Relaxed structures from a DFT study of the gas-phase protolysis Ir(EtCp)(cod) + HI → Ir(cod)I + EtCpH; EtCpH: 1-ethylcyclopentadiene, cod: 1,5-cyclooctadiene

They can include metastable forms and fragments. Learned potentials proposed many of the starting structures.

A free molecule (8 C, 12 H, 1 I and 1 Ir atoms, singlet), relaxed in ωB97X-D3(BJ):
22
pbc="F F F"
Ir -1.544 -0.84 -0.434
C -1.277 0.858 0.758
H -2.266 1.203 1.097
C -0.921 1.173 -0.584
H -1.664 1.726 -1.174
C 0.525 1.333 -1.042
H 1.145 1.68 -0.202
H 0.582 2.125 -1.804
C 1.063 0.014 -1.62
H 2.161 -0.058 -1.512
H 0.855 -0.024 -2.701
C 0.395 -1.194 -0.993
H 0.449 -2.102 -1.606
C 0.236 -1.395 0.427
H 0.168 -2.438 0.758
C 0.783 -0.422 1.47
H 1.112 -0.987 2.355
H 1.685 0.07 1.075
C -0.281 0.61 1.877
H 0.186 1.557 2.204
H -0.846 0.227 2.741
I -2.544 -3.115 -1.089

The products' complex (15 C, 22 H, 1 I and 1 Ir atoms, singlet), relaxed in ωB97X-D3(BJ):
39
pbc="F F F"
Ir -0.383 -0.449 0.127
C 1.49 0.063 -3.179
H 2.212 -0.151 -3.981
H 1.075 1.067 -3.37
H 2.046 0.094 -2.23
C 0.407 -1.008 -3.13
H -0.087 -1.098 -4.116
H 0.865 -1.988 -2.925
C -0.67 -0.791 -2.104
C -1.221 0.456 -1.707
H -0.897 1.448 -2.019
C -2.236 0.19 -0.729
H -2.853 0.944 -0.242
C -2.267 -1.242 -0.55
H -3 -1.732 0.096
C -1.736 -1.858 -1.836
H -2.483 -1.902 -2.654
C -0.446 -0.753 2.266
H -1.073 -1.628 2.462
C -1.109 0.459 1.958
H -2.202 0.417 1.943
C -0.512 1.829 2.267
H 0.165 1.744 3.129
H -1.316 2.511 2.583
C 0.216 2.415 1.054
H 0.966 3.168 1.36
H -0.512 2.946 0.42
C 0.871 1.348 0.198
H 1.085 1.668 -0.826
C 1.635 0.266 0.671
H 2.344 -0.171 -0.036
C 1.974 0.04 2.141
H 2.117 1.018 2.629
H 2.948 -0.467 2.193
C 0.931 -0.804 2.896
H 0.864 -0.491 3.954
H 1.251 -1.854 2.895
I 0.846 -2.848 0.082
H -1.304 -2.855 -1.693

The reactants' complex (15 C, 22 H, 1 I and 1 Ir atoms, singlet), relaxed in ωB97X-D3(BJ):
39
pbc="F F F"
Ir 0.312 0.392 0.367
C -0.468 -3.277 1.698
H -0.538 -4.348 1.455
H -0.763 -3.156 2.752
H -1.199 -2.734 1.08
C 0.947 -2.756 1.455
H 1.265 -2.981 0.424
H 1.657 -3.29 2.111
C 1.11 -1.279 1.695
C 2.213 -0.481 1.23
H 3.044 -0.847 0.625
C 2.057 0.848 1.718
H 2.748 1.676 1.569
C 0.817 0.894 2.44
H 0.409 1.765 2.953
C 0.257 -0.431 2.462
H -0.661 -0.728 2.965
C -1.507 1.413 0.118
H -1.933 1.667 1.096
C -0.417 2.238 -0.331
H -0.122 3.061 0.333
C -0.154 2.508 -1.804
H 0.776 3.091 -1.879
H -0.951 3.15 -2.223
C -0.005 1.206 -2.609
H 0.754 1.342 -3.394
H -0.939 0.958 -3.138
C 0.404 0.027 -1.722
H 1.347 -0.451 -2.011
C -0.561 -0.834 -1.097
H -0.252 -1.88 -0.972
C -2.066 -0.655 -1.216
H -2.538 -1.358 -0.509
H -2.418 -0.947 -2.223
C -2.494 0.774 -0.861
H -2.574 1.399 -1.765
H -3.501 0.767 -0.415
I 3.667 1.87 -1.555
H 2.279 1.389 -0.823
